Relaxed structures from a DFT study of MoOCl4 adsorbed on α-cristobalite SiO2(101) with 4.9 single silanols per nm²

They can include metastable forms and reference structures, such as a clean host or a free molecule. Learned potentials proposed many of the starting structures, and made any amorphous part.

A slab (Cl4H16MoO65Si32), relaxed in r2SCAN+rVV10 with the first 40 atoms held:
118
Lattice="12.8567 0 0 -2.0524 12.6918 0 0 0 29" pbc="T T F"
H 7.08 2.814 5
H 3.353 5.987 5
H -0.375 9.16 5
H 8.755 12.333 5
H 1.73 0.184 5.474
H 10.859 3.357 5.474
H 7.132 6.53 5.474
H 3.405 9.703 5.474
O 5.86 1.102 6.332
O 2.133 4.275 6.332
O 11.262 7.448 6.332
O 7.535 10.621 6.332
Si 6.589 2.542 6.355
Si 2.862 5.715 6.355
Si -0.866 8.888 6.355
Si 8.264 12.061 6.355
Si 2.254 0.294 6.843
O 9.267 0.518 6.773
Si 11.383 3.467 6.843
O 5.539 3.691 6.773
Si 7.656 6.64 6.843
O 1.812 6.864 6.773
Si 3.929 9.813 6.843
O 10.941 10.037 6.773
O 0 2.816 6.898
O 9.129 5.989 6.898
O 5.402 9.162 6.898
O 1.675 12.335 6.898
Si 5.232 0.017 7.345
O 2.383 1.84 7.29
Si 1.505 3.19 7.345
O 11.512 5.013 7.29
Si 10.634 6.363 7.345
O 7.785 8.186 7.29
Si 6.907 9.536 7.345
O 4.058 11.358 7.29
O 7.806 2.577 7.414
O 4.078 5.75 7.414
O 0.351 8.923 7.414
O 9.48 12.096 7.414
Si 5.378 4.889 7.849
Si 9.106 1.719 7.853
O 10.407 2.676 7.863
O 6.676 5.851 7.864
Si 1.652 8.065 7.854
O 2.954 9.02 7.864
Si 10.779 11.237 7.854
O -0.775 12.192 7.863
O 5.253 0.674 8.815
O 1.519 3.838 8.821
O 10.655 7.014 8.82
O 6.893 10.183 8.824
O 5.192 4.282 9.334
O 8.928 1.145 9.353
O 1.482 7.49 9.357
O 10.58 10.664 9.352
O 9.168 5.386 10.238
O 1.727 11.719 10.22
Si 4.565 0.443 10.251
O 0.056 2.207 10.263
Si 0.848 3.62 10.268
Si 9.971 6.791 10.259
O 5.469 8.569 10.327
Si 6.245 9.994 10.284
O 3.538 1.647 10.571
O -0.154 4.844 10.593
O 8.966 8.016 10.578
O 5.237 11.201 10.632
Si 9.398 1.386 10.887
Si 5.664 4.503 10.867
Si 1.929 7.735 10.897
Si 11.061 10.89 10.884
O 7.139 3.92 11.136
O -0.324 10.281 11.123
O 10.861 0.77 11.161
O 9.53 2.959 11.225
O 5.767 6.083 11.184
O 3.4 7.13 11.189
O 2.052 9.306 11.23
O -1.676 12.459 11.237
O 5.719 0.48 11.381
Si 12.411 1.148 11.392
O 2.016 3.648 11.389
Si 8.682 4.323 11.37
O 11.126 6.807 11.392
Si 4.956 7.453 11.379
O 7.433 10.028 11.379
Si 1.218 10.68 11.361
Si 3.323 2.758 11.733
Si -0.399 5.958 11.747
Si 8.734 9.133 11.73
O 8.328 0.635 11.839
O 4.615 3.729 11.82
O 0.865 6.964 11.839
O 10.019 10.105 11.846
Si 4.997 12.338 11.771
O 8.907 4.996 12.835
O 1.434 11.377 12.816
O -0.201 1.8 12.861
O 5.293 8.018 12.899
H 6.245 8.197 13.038
O 2.959 2.034 13.144
O 8.302 8.407 13.124
H 0.71 1.769 13.186
H 9.809 4.953 13.182
O -0.756 5.24 13.163
H 2.308 11.268 13.215
O 4.615 11.688 13.204
H 3.365 1.18 13.335
H -0.29 4.431 13.396
H 8.686 7.555 13.359
H 5.2 11.093 13.687
Cl 3.487 5.767 14.202
Cl 2.771 8.877 14.497
Cl 6.506 6.384 15.175
Mo 4.523 7.554 15.196
Cl 5.775 9.512 15.466
O 4.085 7.314 16.77

A slab (Cl4H16MoO65Si32), relaxed in r2SCAN+rVV10 with the first 40 atoms held:
118
Lattice="12.8567 0 0 -2.0524 12.6918 0 0 0 29" pbc="T T F"
H 7.08 2.814 5
H 3.353 5.987 5
H -0.375 9.16 5
H 8.755 12.333 5
H 1.73 0.184 5.474
H 10.859 3.357 5.474
H 7.132 6.53 5.474
H 3.405 9.703 5.474
O 5.86 1.102 6.332
O 2.133 4.275 6.332
O 11.262 7.448 6.332
O 7.535 10.621 6.332
Si 6.589 2.542 6.355
Si 2.862 5.715 6.355
Si -0.866 8.888 6.355
Si 8.264 12.061 6.355
Si 2.254 0.294 6.843
O 9.267 0.518 6.773
Si 11.383 3.467 6.843
O 5.539 3.691 6.773
Si 7.656 6.64 6.843
O 1.812 6.864 6.773
Si 3.929 9.813 6.843
O 10.941 10.037 6.773
O 0 2.816 6.898
O 9.129 5.989 6.898
O 5.402 9.162 6.898
O 1.675 12.335 6.898
Si 5.232 0.017 7.345
O 2.383 1.84 7.29
Si 1.505 3.19 7.345
O 11.512 5.013 7.29
Si 10.634 6.363 7.345
O 7.785 8.186 7.29
Si 6.907 9.536 7.345
O 4.058 11.358 7.29
O 7.806 2.577 7.414
O 4.078 5.75 7.414
O 0.351 8.923 7.414
O 9.48 12.096 7.414
Si 9.108 1.72 7.849
O 10.408 2.677 7.864
Si 5.379 4.894 7.857
O 6.682 5.847 7.863
Si 1.649 8.066 7.854
O 2.955 9.018 7.864
Si 10.775 11.236 7.85
O -0.775 12.188 7.865
O 5.247 0.622 8.845
O 1.525 3.817 8.83
O 10.659 7.004 8.823
O 6.95 10.179 8.82
O 8.931 1.145 9.347
O 10.53 10.653 9.334
O 5.194 4.349 9.368
O 1.441 7.513 9.358
O 9.228 5.311 10.229
O 5.505 8.466 10.185
Si 6.279 9.887 10.249
O 1.704 11.658 10.245
Si 4.579 0.36 10.291
O 0.097 2.127 10.253
Si 0.869 3.552 10.276
Si 9.997 6.737 10.264
O -0.156 4.752 10.621
O 8.963 7.927 10.61
O 5.234 11.073 10.587
O 3.606 1.593 10.654
Si 9.41 1.347 10.881
Si 5.671 4.538 10.907
Si 1.923 7.695 10.894
Si 11.04 10.823 10.861
O -0.352 10.169 11.011
O 10.875 0.73 11.136
O 7.147 3.934 11.136
O 3.405 7.094 11.087
O 9.513 2.905 11.283
O 5.772 6.097 11.332
O 2.03 9.25 11.331
O -1.668 12.382 11.256
O 5.74 0.31 11.424
Si 12.43 1.08 11.384
O 2.035 3.576 11.396
Si 8.697 4.293 11.38
O 11.161 6.758 11.387
Si 4.943 7.48 11.351
O 7.418 9.911 11.392
Si 1.158 10.613 11.365
Si 5.057 12.21 11.72
O 8.335 0.553 11.794
Si 3.361 2.735 11.78
O 4.631 3.734 11.846
Si -0.384 5.888 11.755
O 0.896 6.875 11.836
Si 8.737 9.047 11.761
O 10.005 10.048 11.832
O 8.924 4.994 12.834
O 5.104 8.274 12.772
O 1.256 11.362 12.795
O -0.199 1.744 12.852
H 4.942 10.431 13.086
H 0.696 1.673 13.212
O 3.003 2.074 13.219
H 9.823 4.939 13.188
O -0.748 5.191 13.18
H 5.957 8.2 13.222
O 8.395 8.331 13.179
O 4.962 11.402 13.164
H 8.734 7.441 13.325
H -0.319 4.358 13.397
H 1.779 11.004 13.523
H 3.576 1.379 13.56
Cl 6.144 1.231 14.602
Cl 9.195 0.172 14.878
Cl 2.99 11.016 15.498
Mo 5.105 12.04 15.495
Cl 6.007 9.925 15.602
O 5.123 12.453 17.094

A slab (Cl4H16MoO65Si32), relaxed in r2SCAN+rVV10 with the first 40 atoms held:
118
Lattice="12.8567 0 0 -2.0524 12.6918 0 0 0 29" pbc="T T F"
H 7.08 2.814 5
H 3.353 5.987 5
H -0.375 9.16 5
H 8.755 12.333 5
H 1.73 0.184 5.474
H 10.859 3.357 5.474
H 7.132 6.53 5.474
H 3.405 9.703 5.474
O 5.86 1.102 6.332
O 2.133 4.275 6.332
O 11.262 7.448 6.332
O 7.535 10.621 6.332
Si 6.589 2.542 6.355
Si 2.862 5.715 6.355
Si -0.866 8.888 6.355
Si 8.264 12.061 6.355
Si 2.254 0.294 6.843
O 9.267 0.518 6.773
Si 11.383 3.467 6.843
O 5.539 3.691 6.773
Si 7.656 6.64 6.843
O 1.812 6.864 6.773
Si 3.929 9.813 6.843
O 10.941 10.037 6.773
O 0 2.816 6.898
O 9.129 5.989 6.898
O 5.402 9.162 6.898
O 1.675 12.335 6.898
Si 5.232 0.017 7.345
O 2.383 1.84 7.29
Si 1.505 3.19 7.345
O 11.512 5.013 7.29
Si 10.634 6.363 7.345
O 7.785 8.186 7.29
Si 6.907 9.536 7.345
O 4.058 11.358 7.29
O 7.806 2.577 7.414
O 4.078 5.75 7.414
O 0.351 8.923 7.414
O 9.48 12.096 7.414
Si 9.109 1.721 7.848
O 10.408 2.677 7.864
Si 5.379 4.894 7.856
O 6.682 5.847 7.863
Si 1.649 8.066 7.854
O 2.954 9.018 7.864
Si 10.775 11.236 7.851
O -0.775 12.188 7.865
O 5.247 0.622 8.845
O 1.527 3.816 8.831
O 10.66 7.004 8.823
O 6.949 10.179 8.82
O 8.931 1.145 9.346
O 10.531 10.654 9.335
O 5.195 4.347 9.367
O 1.443 7.511 9.357
O 9.23 5.31 10.228
O 5.506 8.464 10.185
Si 6.279 9.886 10.249
O 1.706 11.655 10.245
Si 4.579 0.358 10.292
O 0.1 2.124 10.252
Si 0.871 3.549 10.277
Si 9.998 6.736 10.265
O -0.154 4.749 10.621
O 8.964 7.925 10.612
O 5.232 11.07 10.59
O 3.605 1.59 10.656
Si 9.412 1.346 10.879
Si 5.674 4.536 10.906
Si 1.924 7.692 10.893
Si 11.041 10.823 10.862
O -0.351 10.168 11.01
O 10.876 0.727 11.133
O 7.15 3.932 11.135
O 3.407 7.091 11.087
O 9.516 2.903 11.282
O 5.775 6.096 11.331
O 2.033 9.247 11.329
O -1.666 12.381 11.26
O 5.74 0.309 11.424
Si 12.431 1.079 11.383
O 2.036 3.572 11.398
Si 8.7 4.291 11.38
O 11.163 6.757 11.386
Si 4.945 7.477 11.351
O 7.419 9.911 11.392
Si 1.16 10.609 11.365
Si 5.058 12.21 11.72
O 8.337 0.551 11.791
Si 3.364 2.733 11.782
O 4.634 3.732 11.845
Si -0.382 5.886 11.755
O 0.897 6.872 11.836
Si 8.738 9.047 11.762
O 10.006 10.047 11.833
O 8.928 4.993 12.833
O 5.106 8.27 12.773
O 1.253 11.354 12.797
O -0.203 1.747 12.851
H 4.945 10.438 13.098
H 0.688 1.671 13.218
O 3.012 2.075 13.224
H 9.826 4.936 13.187
O -0.747 5.188 13.179
H 5.96 8.197 13.22
O 8.394 8.332 13.18
O 4.96 11.409 13.167
H 8.735 7.443 13.328
H -0.325 4.349 13.392
H 1.798 11.017 13.518
H 3.592 1.389 13.571
Cl 6.305 1.316 14.549
Cl 9.289 0.077 14.831
Cl 2.981 11.201 15.524
Mo 5.156 12.09 15.482
Cl 5.926 9.925 15.628
O 5.214 12.538 17.071

A slab (Cl4H16MoO65Si32), relaxed in r2SCAN+rVV10 with the first 40 atoms held:
118
Lattice="12.8567 0 0 -2.0524 12.6918 0 0 0 29" pbc="T T F"
H 7.08 2.814 5
H 3.353 5.987 5
H -0.375 9.16 5
H 8.755 12.333 5
H 1.73 0.184 5.474
H 10.859 3.357 5.474
H 7.132 6.53 5.474
H 3.405 9.703 5.474
O 5.86 1.102 6.332
O 2.133 4.275 6.332
O 11.262 7.448 6.332
O 7.535 10.621 6.332
Si 6.589 2.542 6.355
Si 2.862 5.715 6.355
Si -0.866 8.888 6.355
Si 8.264 12.061 6.355
Si 2.254 0.294 6.843
O 9.267 0.518 6.773
Si 11.383 3.467 6.843
O 5.539 3.691 6.773
Si 7.656 6.64 6.843
O 1.812 6.864 6.773
Si 3.929 9.813 6.843
O 10.941 10.037 6.773
O 0 2.816 6.898
O 9.129 5.989 6.898
O 5.402 9.162 6.898
O 1.675 12.335 6.898
Si 5.232 0.017 7.345
O 2.383 1.84 7.29
Si 1.505 3.19 7.345
O 11.512 5.013 7.29
Si 10.634 6.363 7.345
O 7.785 8.186 7.29
Si 6.907 9.536 7.345
O 4.058 11.358 7.29
O 7.806 2.577 7.414
O 4.078 5.75 7.414
O 0.351 8.923 7.414
O 9.48 12.096 7.414
Si 9.108 1.72 7.849
O 10.408 2.677 7.864
Si 5.378 4.894 7.857
O 6.682 5.847 7.863
Si 1.648 8.066 7.854
O 2.955 9.018 7.864
Si 10.775 11.236 7.85
O -0.775 12.188 7.865
O 5.247 0.62 8.846
O 1.525 3.819 8.829
O 10.66 7.004 8.823
O 6.951 10.178 8.821
O 8.931 1.145 9.347
O 10.531 10.655 9.335
O 5.194 4.349 9.368
O 1.44 7.513 9.358
O 0.095 2.129 10.249
O 9.223 5.315 10.227
O 5.5 8.468 10.184
Si 6.278 9.888 10.248
Si 4.579 0.361 10.293
Si 0.866 3.554 10.274
Si 9.995 6.739 10.263
O 1.702 11.66 10.251
O -0.16 4.753 10.617
O 8.963 7.931 10.607
O 5.235 11.077 10.583
O 3.606 1.596 10.653
Si 9.409 1.35 10.881
Si 5.668 4.54 10.908
Si 1.919 7.695 10.894
Si 11.039 10.826 10.862
O -0.354 10.172 11.017
O 10.873 0.733 11.138
O 7.144 3.935 11.139
O 3.402 7.093 11.088
O 9.511 2.908 11.28
O 5.77 6.099 11.331
O 2.027 9.249 11.331
O -1.67 12.385 11.257
O 5.741 0.311 11.426
Si 12.429 1.084 11.383
O 2.031 3.579 11.394
Si 8.694 4.296 11.379
O 11.157 6.758 11.387
Si 4.94 7.481 11.35
O 7.415 9.91 11.394
Si 1.157 10.613 11.37
Si 5.058 12.211 11.718
O 8.334 0.557 11.796
Si 3.358 2.736 11.778
O 4.627 3.736 11.847
Si -0.387 5.887 11.753
O 0.892 6.874 11.836
Si 8.736 9.048 11.761
O 10.002 10.052 11.833
O -0.199 1.753 12.849
O 8.924 4.996 12.833
O 5.101 8.276 12.771
O 1.262 11.361 12.801
H 4.938 10.427 13.074
H 0.697 1.685 13.207
O 2.994 2.073 13.215
H 9.823 4.94 13.185
O -0.751 5.185 13.176
H 5.952 8.203 13.223
O 8.398 8.327 13.177
O 4.968 11.397 13.159
H 8.734 7.435 13.317
H -0.331 4.345 13.385
H 1.762 10.984 13.535
H 3.56 1.371 13.553
Cl 6.041 1.153 14.664
Cl 9.134 0.23 14.901
Cl 3.026 10.864 15.477
Mo 5.09 11.986 15.505
Cl 6.094 9.916 15.561
O 5.093 12.358 17.114

A slab (Cl4H16MoO65Si32), relaxed in r2SCAN+rVV10 with the first 40 atoms held:
118
Lattice="12.8567 0 0 -2.0524 12.6918 0 0 0 29" pbc="T T F"
H 7.08 2.814 5
H 3.353 5.987 5
H -0.375 9.16 5
H 8.755 12.333 5
H 1.73 0.184 5.474
H 10.859 3.357 5.474
H 7.132 6.53 5.474
H 3.405 9.703 5.474
O 5.86 1.102 6.332
O 2.133 4.275 6.332
O 11.262 7.448 6.332
O 7.535 10.621 6.332
Si 6.589 2.542 6.355
Si 2.862 5.715 6.355
Si -0.866 8.888 6.355
Si 8.264 12.061 6.355
Si 2.254 0.294 6.843
O 9.267 0.518 6.773
Si 11.383 3.467 6.843
O 5.539 3.691 6.773
Si 7.656 6.64 6.843
O 1.812 6.864 6.773
Si 3.929 9.813 6.843
O 10.941 10.037 6.773
O 0 2.816 6.898
O 9.129 5.989 6.898
O 5.402 9.162 6.898
O 1.675 12.335 6.898
Si 5.232 0.017 7.345
O 2.383 1.84 7.29
Si 1.505 3.19 7.345
O 11.512 5.013 7.29
Si 10.634 6.363 7.345
O 7.785 8.186 7.29
Si 6.907 9.536 7.345
O 4.058 11.358 7.29
O 7.806 2.577 7.414
O 4.078 5.75 7.414
O 0.351 8.923 7.414
O 9.48 12.096 7.414
Si 9.106 1.722 7.852
O 10.41 2.674 7.865
Si 5.373 4.891 7.851
O 6.681 5.841 7.866
Si 1.652 8.066 7.852
O 2.954 9.022 7.863
Si 10.779 11.238 7.855
O -0.774 12.192 7.864
O 5.265 0.653 8.825
O 1.524 3.825 8.826
O 10.663 6.974 8.838
O 6.934 10.172 8.826
O 5.129 4.319 9.341
O 8.907 1.176 9.359
O 1.473 7.498 9.352
O 10.584 10.675 9.358
O 0.089 2.147 10.247
O 5.522 8.451 10.222
O 1.744 11.664 10.21
Si 4.586 0.385 10.258
Si 0.867 3.57 10.273
O 9.203 5.311 10.262
Si 10.013 6.718 10.29
Si 6.272 9.886 10.264
O 3.566 1.586 10.599
O -0.154 4.768 10.622
O 8.997 7.933 10.615
O 5.222 11.065 10.609
Si 9.374 1.345 10.899
Si 5.641 4.484 10.867
Si 1.948 7.704 10.889
Si 11.058 10.867 10.897
O 7.113 3.845 11.007
O 10.854 0.75 11.12
O 3.422 7.095 11.13
O -0.323 10.261 11.127
O 5.778 6.038 11.287
O 2.063 9.269 11.276
O -1.69 12.428 11.301
O 5.74 0.379 11.393
Si 12.397 1.122 11.384
O 9.463 2.893 11.372
O 2.035 3.581 11.39
Si 8.625 4.277 11.368
O 11.167 6.724 11.419
Si 4.975 7.436 11.372
O 7.431 9.919 11.391
Si 1.223 10.642 11.363
Si 5.007 12.203 11.741
O 8.333 0.503 11.806
Si 3.341 2.702 11.753
O 4.622 3.687 11.84
Si -0.346 5.89 11.784
O 0.893 6.928 11.827
Si 8.754 9.058 11.755
O 10.015 10.067 11.841
O -0.281 1.826 12.846
O 8.745 5.056 12.793
O 5.209 8.146 12.824
O 1.438 11.361 12.814
H 0.621 1.843 13.197
O 2.998 1.966 13.164
O -0.495 5.19 13.234
H 6.114 8.1 13.163
O 8.407 8.332 13.171
H 2.33 11.297 13.18
O 4.696 11.498 13.177
H 3.29 1.053 13.264
H -0.586 4.231 13.26
H 8.773 7.45 13.306
H 5.008 10.594 13.297
H 9.025 4.549 13.566
O 9.968 0.443 14.198
Cl 7.415 2.267 14.429
Cl 10.217 3.417 15.211
Mo 9.254 1.309 15.405
Cl 5.786 12.52 16.391
Cl 10.656 1.047 17.184
